Relaxed structures from a DFT study of these cases:
- N on O's site with added H near the interface of amorphous HfO2 on amorphous In3GaZn2O8
- N on O's site near the interface of amorphous HfO2 on amorphous In3GaZn2O8

They can include metastable forms and reference structures, such as a clean host or a free molecule. Learned potentials proposed many of the starting structures, and made any amorphous part.

A periodic cell (Ga10HHf40In30NO159Zn20, charge +3, net moment 1 μB), relaxed in r2SCAN:
261
Lattice="11 0 0 0 11 0 0 0 26.6804" pbc="T T T"
In 1.72 9.252 0.239
O 4.323 5.761 0.351
O 5.034 0.05 0.537
Ga 0.84 4.092 0.714
O 3.461 8.269 0.75
In 9.635 1.845 0.912
O 10.522 5.405 0.923
Zn 4.941 1.895 1.108
O 0.415 7.777 1.119
O 6.98 5.348 1.412
Zn 6.903 7.417 1.425
O 7.383 9.643 1.484
O 8.859 7.348 1.648
In 9.591 9.402 1.772
O 0.558 2.634 1.879
In 4.859 9.508 1.931
O 0.674 10.201 1.895
Zn 7.175 0.516 2.001
In 1.835 0.948 1.961
O 1.926 5.001 2.047
In 3.646 6.526 2.126
Zn 5.849 4.131 2.318
In 8.85 5.262 2.301
O 9.201 0.419 2.444
Ga 0.716 6.438 2.377
O 3.516 2.126 2.516
O 6.384 2.303 2.473
O 9.102 3.206 2.736
O 5.38 7.622 2.8
O 3.109 10.388 2.929
Zn 3 3.81 3.301
O 2.084 7.297 3.324
O 4.584 4.999 3.466
O 5.761 10.783 3.495
O 10.539 5.822 3.667
In 1.528 9.223 3.666
Zn 4.16 0.806 3.864
Zn 7.69 2.414 3.904
In 10.951 3.483 3.87
O 10.252 9.085 3.892
O 0.696 1.306 4.094
O 7.925 5.611 4.256
In 10 0.156 4.423
In 5.788 6.526 4.642
In 9.267 7.343 4.633
O 8.08 0.705 4.945
O 1.878 3.657 4.931
O 7.301 8.045 4.926
In 6.833 9.97 5.03
O 3.398 1.002 5.636
O 9.883 3.634 5.649
O 7.116 3.095 5.656
O 3.817 6.782 5.668
O 1.833 9.229 5.739
Ga 8.156 4.625 5.845
In 1.465 1.609 5.992
In 2.631 5.152 6.233
O 4.751 9.462 6.255
O 6.335 5.496 6.389
O 10.726 0.177 6.453
O 9.889 7.931 6.534
Ga 3.176 8.26 6.514
Zn 5.552 3.636 6.847
Ga 4.426 0.331 6.943
In 7.678 1.421 6.928
H 5.409 9.154 6.902
Zn 0.253 9.252 6.868
O 7.134 10.352 7.099
O 5.608 1.647 7.333
O 1.016 5.466 7.439
O 3.849 4.17 7.531
O 8.815 5.274 7.484
In 10.596 3.963 7.678
O 1.01 2.201 7.944
Ga 9.157 7.034 7.922
O 9.128 2.322 8.079
Zn 6.35 6.086 8.171
O 2.764 7.964 8.265
In 10.422 0.626 8.558
N 3.942 10.617 8.632
O 7.557 7.589 8.719
O 0.488 9.767 8.767
O 6.323 3.923 8.868
Zn 1.438 6.631 8.955
In 7.201 9.771 9.068
O 10.421 7.02 9.282
Zn 5.644 1.729 9.384
O 5.01 10.672 9.446
Zn 2.055 2.046 9.546
O 7.365 1.03 9.63
In 4.285 4.47 9.589
In 8.13 3.448 9.731
In 2.378 9.604 9.697
O 9.153 10.057 9.72
O 10.139 4.251 9.807
O 5.304 6.385 9.81
O 3.98 2.43 9.894
O 2.63 5.673 10.257
Ga 10.472 8.791 10.277
O 10.485 1.258 10.52
O 2.259 0.454 10.725
Ga 9.833 5.933 10.793
O 1.26 8.051 10.754
In 7.035 7.099 10.977
O 6.516 9.124 10.959
O 8.046 5.285 11.129
In 3.815 7.153 11.165
In 8.607 0.604 11.283
O 1.67 2.988 11.257
O 9.149 7.702 11.336
O 3.61 9.155 11.465
O 8.483 2.717 11.715
In 10.615 3.065 11.683
Ga 5.17 10.13 11.71
Zn 0.783 0.412 11.941
In 3.592 1.929 11.96
O 4.084 4.112 12.057
O 10.788 9.725 12.111
O 5.445 0.908 12.203
In 2.05 4.82 12.165
O 10.883 5.268 12.189
O 5.464 6.781 12.528
Zn 8.052 4.23 12.895
In 1.298 8.345 12.852
O 7.975 10.65 12.973
O 2.647 6.648 13.137
O 10.764 1.522 13.187
In 9.131 8.823 13.152
Ga 5.022 5.116 13.26
O 2.577 0.972 13.536
O 5.196 9.847 13.661
O 6.407 4.076 13.779
O 10.684 7.498 13.895
O 1.214 3.927 13.958
Zn 5.885 8.033 14.041
O 7.728 7.674 14.054
Hf 6.37 0.438 14.259
O 9.212 4.54 14.403
Hf 10.952 5.58 14.415
Zn 3.365 10.385 14.385
Hf 1.19 2.029 14.728
O 2.253 8.768 14.679
Zn 9.813 0.718 14.785
O 4.326 5.317 14.977
O 5.179 1.93 15.072
O 8.088 0.407 15.385
Hf 3.148 7.006 15.383
O 0.519 10.942 15.375
Zn 8.278 6.728 15.593
O 10.46 2.421 15.709
O 4.9 7.997 15.688
Hf 5.82 3.898 15.77
O 1.482 5.928 15.825
O 2.475 2.401 16.228
O 5.853 10.768 16.168
O 7.477 2.78 16.348
O 9.979 5.945 16.26
O 3.112 10.731 16.308
O 6.95 5.446 16.381
Hf 9.238 3.854 16.453
Hf 1.363 9.731 16.711
Hf 4.342 1.219 16.864
O 7.64 7.956 17.047
Hf 5.816 8.95 17.235
Hf 7.791 0.916 17.334
O 4.681 3.409 17.343
O 2.51 7.844 17.283
O 10.804 8.29 17.374
O 0.133 4.128 17.599
Hf 0.645 6.417 17.675
O 9.492 10.691 17.652
Hf 2.008 3.325 17.927
O 9.227 2.09 18.243
O 8.611 4.648 18.223
O 5.948 1.28 18.316
Hf 9.046 8.813 18.34
Hf 7.065 6.027 18.361
O 5.305 7.394 18.433
O 4.496 9.918 18.537
O 7.232 10.041 18.525
O 1.291 10.672 18.485
O 3.361 1.892 18.678
O 2.188 5.192 18.716
O 0.886 2.138 19.123
Hf 10.478 0.57 19.241
Hf 10.044 3.687 19.444
O 5.978 4.825 19.37
Hf 3.606 8.158 19.389
Hf 5.238 3.007 19.45
O 10.674 5.882 19.506
O 8.339 7.196 19.491
O 1.488 7.724 19.734
O 10.01 9.492 19.999
Hf 2.504 0.675 20.096
Hf 5.907 10.719 20.055
O 6.823 2.428 20.508
Hf 1.526 5.785 20.648
O 4.516 1.045 20.735
O 9.817 1.949 20.706
O 8.714 4.51 20.747
O 3.621 6.588 20.666
O 2.719 9.71 20.742
O 5.089 9.05 20.921
O 0.635 0.189 21.008
O 0.49 3.995 21.031
O 4.282 3.693 21.144
Hf 9.29 6.359 21.145
Hf 0.704 9.078 21.194
O 7.345 10.677 21.395
O 2.299 1.927 21.719
O 0.102 6.983 21.885
Hf 7.483 3.478 21.991
Hf 0.317 2.147 22.074
O 8.015 7.616 22.095
Hf 4.397 5.492 22.216
O 6.409 5.199 22.396
O 2.259 5.631 22.542
Hf 3.903 9.137 22.596
Hf 4.145 2.153 22.654
Hf 8.206 9.527 22.663
O 1.958 8.564 22.827
O 10.218 9.407 22.796
O 4.196 0.032 23.126
O 8.854 5.383 23.098
O 6.188 2.355 23.27
O 8.891 2.609 23.277
O 4.796 7.373 23.293
O 4.04 4.053 23.631
O 0.61 0.671 23.723
O 0.439 3.253 23.805
Hf 7.25 6.584 23.802
Hf 1.348 6.864 23.819
O 7.271 8.643 24.273
O 8.608 10.911 24.273
Hf 9.725 4.197 24.526
O 3.216 1.84 24.569
Hf 7.52 1.7 24.673
Hf 10.512 10.254 24.68
O 6.129 0.179 24.941
O 10.925 5.908 24.906
O 3.712 9.203 24.882
O 5.742 5.792 25.012
O 2.793 6.3 25.065
O 0.569 8.5 25.239
Hf 4.12 0.123 25.263
Hf 1.178 1.904 25.254
O 8.056 3.488 25.511
O 8.389 6.272 25.522
Hf 3.865 4.334 25.597
Hf 4.469 7.384 25.591
Hf 7.284 9.859 26.046
O 10.836 0.581 26.195
O 10.608 3.144 26.182
O 9.288 9.143 26.233
O 2.184 3.511 26.29
Zn 6.792 4.708 26.282
Hf 10.039 7.113 26.339
O 5.279 3.194 26.436
O 2.372 0.32 26.522
O 6.018 8.303 26.568
O 7.907 0.95 26.672

A periodic cell (Ga10HHf40In30NO159Zn20, charge +3, net moment 1 μB), relaxed in r2SCAN:
261
Lattice="11 0 0 0 11 0 0 0 26.6804" pbc="T T T"
O 5.209 3.317 0.018
In 1.723 9.262 0.244
O 4.305 5.822 0.358
O 5.04 10.985 0.514
Ga 0.821 4.098 0.715
O 3.467 8.295 0.764
In 9.607 1.853 0.916
O 10.495 5.403 0.915
Zn 4.92 1.785 1.145
O 0.439 7.759 1.102
O 6.988 5.402 1.397
Zn 6.913 7.463 1.443
O 7.387 9.653 1.478
O 8.88 7.369 1.658
In 9.591 9.416 1.774
O 0.539 2.638 1.872
O 0.668 10.19 1.889
In 1.802 0.949 1.996
Zn 5.714 4.101 1.993
O 1.915 5.001 2.045
In 4.833 9.516 1.985
Zn 7.179 0.478 2.132
In 3.633 6.538 2.153
In 8.83 5.26 2.304
O 9.209 0.418 2.435
O 6.384 2.288 2.428
Ga 0.71 6.435 2.377
O 3.491 2.098 2.543
O 9.087 3.208 2.741
O 5.374 7.626 2.794
O 3.078 10.388 2.972
Zn 3.019 3.806 3.308
O 2.065 7.3 3.343
O 4.612 4.971 3.373
O 5.749 10.763 3.518
O 10.531 5.825 3.664
In 1.495 9.224 3.689
Zn 4.149 0.79 3.914
Zn 7.613 2.458 3.883
In 10.933 3.497 3.867
O 10.268 9.107 3.913
O 0.644 1.321 4.106
O 7.942 5.596 4.259
In 9.934 0.172 4.445
In 5.84 6.467 4.58
In 9.262 7.358 4.616
O 7.998 0.698 4.886
O 1.858 3.706 4.926
O 7.31 8.041 4.852
In 6.7 9.914 5.179
O 3.872 6.783 5.602
O 3.383 1.127 5.662
O 7.102 3.097 5.661
O 9.88 3.628 5.666
Ga 8.151 4.621 5.849
O 1.859 9.194 5.772
In 1.438 1.65 5.989
In 2.62 5.213 6.215
O 4.792 9.608 6.165
Ga 3.404 8.388 6.312
O 6.338 5.472 6.366
O 10.73 0.17 6.461
O 9.912 7.898 6.529
Zn 5.524 3.602 6.829
Zn 0.248 9.245 6.838
Ga 4.396 0.282 6.9
In 7.704 1.426 6.875
O 7.459 10.353 7.115
O 5.621 1.582 7.325
O 3.844 4.215 7.513
O 8.808 5.269 7.494
O 1.024 5.474 7.474
In 10.583 3.959 7.691
Ga 9.162 7.026 7.914
O 0.982 2.204 7.957
O 9.118 2.317 8.088
Zn 6.403 6.035 8.156
O 2.986 7.867 8.164
In 10.392 0.594 8.55
H 3.792 7.425 8.5
N 3.9 10.596 8.62
O 7.565 7.557 8.734
O 0.517 9.715 8.761
O 6.315 3.988 8.867
Zn 1.373 6.557 9.041
In 7.183 9.752 9.022
Zn 5.6 1.674 9.349
O 10.405 7.007 9.301
O 4.991 10.635 9.411
Zn 2.042 2.063 9.539
In 4.286 4.478 9.57
O 7.342 1.073 9.672
In 8.094 3.39 9.739
O 5.2 6.49 9.724
O 9.146 10.047 9.72
O 10.105 4.243 9.822
In 2.37 9.648 9.757
O 3.971 2.438 9.886
O 2.631 5.667 10.27
Ga 10.459 8.775 10.267
O 10.474 1.237 10.517
O 2.255 0.482 10.748
O 1.306 8.027 10.716
Ga 9.786 5.91 10.81
In 7.009 7.104 10.93
O 6.534 9.14 10.942
O 7.995 5.278 11.136
In 8.588 0.587 11.285
O 1.657 2.987 11.257
In 3.794 7.134 11.258
O 9.135 7.691 11.338
O 3.624 9.157 11.473
O 8.481 2.708 11.738
In 10.601 3.051 11.679
Ga 5.191 10.126 11.719
Zn 0.766 0.411 11.949
In 3.594 1.929 11.96
O 4.082 4.118 12.056
O 10.809 9.691 12.084
O 5.442 0.904 12.212
In 2.038 4.798 12.18
O 10.87 5.263 12.194
O 5.481 6.76 12.526
Zn 8.042 4.224 12.906
In 1.288 8.329 12.854
O 7.988 10.636 12.988
O 2.638 6.638 13.132
In 9.125 8.807 13.148
O 10.761 1.512 13.193
Ga 5.03 5.095 13.273
O 2.584 0.974 13.541
O 5.208 9.836 13.663
O 6.402 4.049 13.797
O 10.678 7.492 13.895
O 1.207 3.919 13.968
O 7.733 7.663 14.07
Zn 5.896 8.023 14.053
Hf 6.368 0.437 14.275
O 9.205 4.533 14.412
Hf 10.944 5.571 14.423
Zn 3.368 10.382 14.384
Hf 1.189 2.016 14.737
O 2.263 8.758 14.665
Zn 9.81 0.709 14.793
O 4.323 5.318 14.979
O 5.175 1.923 15.09
O 8.083 0.417 15.395
Hf 3.148 7.012 15.402
O 0.519 10.93 15.373
Zn 8.278 6.721 15.61
O 10.459 2.412 15.713
O 4.906 7.993 15.694
Hf 5.814 3.895 15.793
O 1.479 5.928 15.821
O 2.471 2.387 16.236
O 5.848 10.76 16.171
O 9.98 5.94 16.265
O 3.111 10.72 16.306
O 7.472 2.784 16.364
O 6.938 5.449 16.391
Hf 9.24 3.846 16.464
Hf 1.361 9.729 16.726
Hf 4.337 1.206 16.879
O 7.643 7.956 17.055
Hf 5.819 8.948 17.244
Hf 7.794 0.919 17.348
O 2.508 7.845 17.278
O 4.659 3.409 17.353
O 10.805 8.287 17.381
O 0.142 4.127 17.6
Hf 0.647 6.412 17.682
O 9.495 10.694 17.659
Hf 2.02 3.326 17.933
O 9.233 2.096 18.242
O 8.617 4.652 18.225
O 5.949 1.282 18.323
Hf 9.049 8.815 18.349
Hf 7.07 6.027 18.37
O 5.307 7.396 18.443
O 4.497 9.924 18.536
O 7.234 10.044 18.528
O 1.294 10.673 18.491
O 3.363 1.884 18.688
O 2.194 5.196 18.718
O 0.893 2.142 19.128
Hf 10.485 0.574 19.248
O 5.974 4.824 19.364
Hf 3.617 8.162 19.411
Hf 5.236 3.009 19.467
Hf 10.053 3.691 19.45
O 10.681 5.884 19.508
O 8.347 7.197 19.494
O 1.499 7.727 19.737
O 10.011 9.496 20.007
Hf 2.508 0.684 20.117
Hf 5.907 10.724 20.059
O 6.829 2.444 20.51
O 4.522 1.054 20.745
O 9.824 1.952 20.703
O 8.72 4.515 20.745
Hf 1.533 5.788 20.656
O 3.626 6.591 20.685
O 2.724 9.717 20.75
O 5.09 9.052 20.919
O 0.638 0.193 21.015
O 0.493 3.998 21.036
O 4.287 3.7 21.163
Hf 9.295 6.362 21.154
Hf 0.71 9.08 21.201
O 7.35 10.689 21.389
O 2.302 1.935 21.735
O 0.109 6.983 21.886
Hf 7.484 3.497 21.997
Hf 0.314 2.151 22.087
O 8.018 7.627 22.084
Hf 4.392 5.495 22.247
O 6.406 5.215 22.389
O 2.256 5.624 22.552
Hf 3.908 9.136 22.604
Hf 4.152 2.161 22.675
Hf 8.224 9.537 22.65
O 1.968 8.555 22.824
O 10.237 9.406 22.797
O 4.188 0.034 23.128
O 8.843 5.395 23.097
O 6.199 2.365 23.268
O 8.917 2.619 23.256
O 4.826 7.385 23.292
O 0.621 0.681 23.731
O 4.058 4.052 23.665
O 0.45 3.263 23.809
Hf 7.23 6.618 23.788
Hf 1.349 6.865 23.829
O 8.626 10.92 24.248
O 7.278 8.673 24.252
Hf 9.734 4.2 24.515
O 3.239 1.848 24.596
Hf 7.549 1.691 24.655
Hf 10.52 10.259 24.687
O 6.125 0.208 24.932
O 10.915 5.918 24.906
O 3.695 9.199 24.876
O 5.729 5.797 25.01
O 2.803 6.298 25.058
O 0.575 8.505 25.239
Hf 4.115 0.113 25.265
Hf 1.183 1.908 25.271
O 8.035 3.502 25.475
O 8.374 6.297 25.515
Hf 3.862 4.371 25.633
Hf 4.474 7.406 25.618
Hf 7.278 9.887 26.056
O 10.842 0.583 26.199
O 10.588 3.142 26.174
Zn 6.902 4.833 26.246
O 9.287 9.153 26.226
O 2.161 3.546 26.272
Hf 10.037 7.127 26.346
O 2.377 0.334 26.533
O 6.048 8.297 26.539
O 7.918 0.956 26.636

A periodic cell (Ga10HHf40In30NO159Zn20, charge +3, net moment 1 μB), relaxed in r2SCAN:
261
Lattice="11 0 0 0 11 0 0 0 26.6804" pbc="T T T"
O 5.221 3.328 0.008
In 1.718 9.265 0.254
O 4.3 5.825 0.363
O 5.048 10.993 0.509
Ga 0.816 4.105 0.723
O 3.462 8.295 0.757
In 9.602 1.858 0.918
O 10.486 5.406 0.915
Zn 4.926 1.796 1.13
O 0.428 7.763 1.105
O 6.983 5.398 1.398
Zn 6.905 7.457 1.446
O 7.384 9.658 1.48
O 8.87 7.368 1.658
In 9.585 9.413 1.781
O 0.53 2.644 1.877
O 0.657 10.196 1.891
In 1.794 0.957 1.985
Zn 5.71 4.107 2.014
O 1.907 5.011 2.049
In 4.834 9.515 1.972
Zn 7.176 0.482 2.14
In 3.624 6.543 2.158
In 8.824 5.261 2.308
O 9.202 0.421 2.432
O 6.371 2.291 2.436
Ga 0.702 6.444 2.386
O 3.483 2.118 2.509
O 9.08 3.209 2.737
O 5.368 7.627 2.793
O 3.079 10.403 2.931
Zn 3.007 3.808 3.311
O 2.056 7.318 3.337
O 4.601 4.975 3.381
O 5.741 10.765 3.506
O 10.523 5.822 3.666
In 1.504 9.247 3.688
Zn 4.148 0.812 3.869
Zn 7.61 2.473 3.883
In 10.925 3.491 3.875
O 10.254 9.103 3.919
O 0.634 1.312 4.108
O 7.933 5.594 4.268
In 9.918 0.172 4.439
In 5.811 6.482 4.599
In 9.246 7.353 4.614
O 7.297 8.042 4.846
O 7.978 0.7 4.875
O 1.848 3.69 4.922
In 6.67 9.907 5.168
O 3.383 1.149 5.611
O 3.837 6.782 5.597
O 7.087 3.115 5.655
O 9.861 3.6 5.664
O 1.856 9.272 5.75
Ga 8.149 4.628 5.864
In 1.434 1.622 5.993
In 2.618 5.198 6.212
O 4.767 9.568 6.16
O 6.338 5.496 6.383
Ga 3.341 8.352 6.401
O 10.699 0.152 6.455
O 9.901 7.849 6.536
Ga 4.395 0.273 6.822
Zn 5.52 3.618 6.821
Zn 0.22 9.215 6.771
In 7.682 1.435 6.854
O 7.435 10.357 7.102
O 5.607 1.578 7.287
O 0.988 5.405 7.436
O 3.822 4.163 7.505
O 8.825 5.23 7.519
In 10.58 3.901 7.699
Ga 9.194 6.972 7.94
O 0.994 2.104 7.996
O 9.101 2.308 8.072
O 2.739 7.911 8.111
Zn 6.32 6.068 8.17
In 10.314 0.591 8.524
N 3.874 10.645 8.546
O 7.58 7.517 8.739
O 0.294 9.654 8.763
O 6.283 4.002 8.857
Zn 1.472 6.56 8.913
In 7.069 9.648 8.95
Zn 5.545 1.644 9.288
O 4.957 10.588 9.345
O 10.467 7.025 9.356
In 2.256 9.548 9.379
Zn 2.059 1.935 9.593
In 4.267 4.449 9.56
O 7.307 1.23 9.698
O 8.97 10.091 9.713
In 8.053 3.378 9.759
O 10.091 4.199 9.834
O 5.215 6.453 9.806
O 3.954 2.384 9.943
O 2.602 5.571 10.225
Ga 10.235 8.8 10.214
O 10.45 1.186 10.51
O 2.267 0.211 10.752
Ga 9.784 5.868 10.803
O 1.724 8.033 10.765
O 6.505 9.1 10.909
In 6.957 7.042 10.978
O 7.99 5.237 11.146
In 3.698 7.232 11.122
In 8.514 0.605 11.274
O 1.673 2.861 11.301
O 9.055 7.649 11.317
H 3.134 10.134 11.425
In 10.611 2.998 11.695
O 3.749 9.382 11.745
O 8.511 2.694 11.794
Zn 0.719 0.322 11.87
O 10.788 9.557 11.943
Ga 5.436 10.167 11.897
In 3.695 1.969 12.036
O 4.086 4.11 12.073
In 2.035 4.766 12.124
O 10.879 5.248 12.182
O 5.568 0.965 12.29
O 5.36 6.852 12.517
In 1.287 8.287 12.843
Zn 8.038 4.218 12.927
O 7.972 10.585 12.964
O 2.608 6.589 13.141
In 9.101 8.762 13.132
O 10.819 1.411 13.186
Ga 4.981 5.167 13.263
O 2.684 0.967 13.55
O 6.378 4.137 13.787
O 5.352 9.871 13.794
O 1.217 3.889 13.935
O 10.666 7.482 13.882
O 7.725 7.564 14.025
Zn 5.904 7.989 14.104
Hf 6.444 0.504 14.355
O 9.234 4.503 14.41
Hf 10.966 5.549 14.406
Zn 3.428 10.357 14.395
O 2.283 8.76 14.632
Hf 1.243 1.992 14.713
Zn 9.883 0.68 14.828
O 4.319 5.332 14.995
O 5.173 1.948 15.103
O 8.163 0.374 15.409
Hf 3.137 7.008 15.386
O 0.588 10.92 15.384
Zn 8.293 6.711 15.618
O 10.511 2.406 15.695
O 4.891 8.011 15.719
Hf 5.815 3.916 15.784
O 1.485 5.907 15.815
O 2.492 2.381 16.239
O 9.994 5.929 16.25
O 5.924 10.832 16.247
O 7.487 2.762 16.311
O 3.17 10.704 16.318
O 6.932 5.462 16.398
Hf 9.266 3.821 16.456
Hf 1.409 9.723 16.75
Hf 4.355 1.227 16.903
O 7.655 7.979 17.037
O 2.496 7.84 17.259
Hf 5.827 8.962 17.258
Hf 7.803 0.909 17.362
O 4.681 3.425 17.362
O 10.815 8.29 17.381
O 0.148 4.125 17.599
Hf 0.651 6.412 17.67
O 9.508 10.701 17.671
Hf 2.026 3.33 17.929
O 9.245 2.108 18.227
O 8.623 4.65 18.206
O 5.969 1.306 18.359
Hf 7.081 6.03 18.375
Hf 9.063 8.819 18.351
O 5.331 7.418 18.46
O 1.316 10.679 18.502
O 4.512 9.939 18.553
O 7.249 10.049 18.551
O 3.375 1.902 18.7
O 2.198 5.2 18.715
O 0.905 2.148 19.129
Hf 10.5 0.583 19.253
Hf 10.055 3.702 19.448
O 5.984 4.844 19.38
Hf 3.644 8.178 19.449
Hf 5.247 3.028 19.484
O 10.691 5.896 19.501
O 8.358 7.204 19.49
O 1.525 7.743 19.751
O 10.027 9.502 20.008
Hf 2.518 0.701 20.132
Hf 5.917 10.742 20.075
O 6.837 2.465 20.53
O 9.829 1.962 20.695
O 8.716 4.53 20.731
Hf 1.541 5.797 20.653
O 3.642 6.589 20.686
O 4.529 1.068 20.759
O 2.734 9.736 20.769
O 5.094 9.059 20.933
O 0.644 0.205 21.021
O 0.49 4.011 21.036
O 4.288 3.712 21.174
Hf 9.303 6.37 21.155
Hf 0.719 9.091 21.208
O 7.354 10.7 21.407
O 2.303 1.95 21.746
O 0.115 6.992 21.883
Hf 7.498 3.517 22.012
Hf 0.312 2.163 22.094
O 8.026 7.63 22.088
Hf 4.396 5.506 22.261
O 6.408 5.226 22.399
O 2.257 5.634 22.55
Hf 3.909 9.151 22.624
Hf 4.157 2.176 22.686
Hf 8.229 9.54 22.66
O 1.972 8.564 22.834
O 10.242 9.412 22.801
O 4.186 0.051 23.136
O 8.846 5.389 23.09
O 6.205 2.38 23.275
O 8.932 2.62 23.257
O 4.825 7.393 23.298
O 0.62 0.69 23.734
O 4.057 4.063 23.673
O 0.458 3.275 23.813
Hf 7.234 6.62 23.797
Hf 1.35 6.871 23.832
O 7.281 8.675 24.258
O 8.631 10.922 24.253
Hf 9.737 4.208 24.523
O 3.244 1.864 24.608
Hf 7.554 1.692 24.655
Hf 10.524 10.264 24.694
O 6.129 0.21 24.927
O 10.916 5.925 24.907
O 3.704 9.207 24.876
O 5.732 5.806 25.016
O 2.803 6.302 25.058
O 0.577 8.51 25.243
Hf 4.117 0.123 25.269
Hf 1.183 1.915 25.275
O 8.037 3.504 25.471
O 8.379 6.29 25.511
Hf 3.854 4.375 25.641
Hf 4.473 7.41 25.622
Hf 7.277 9.893 26.061
O 10.841 0.59 26.203
O 10.588 3.145 26.176
O 9.285 9.156 26.229
O 2.159 3.549 26.285
Zn 6.883 4.812 26.251
Hf 10.033 7.13 26.349
O 2.374 0.333 26.528
O 6.044 8.303 26.545
O 7.914 0.963 26.637
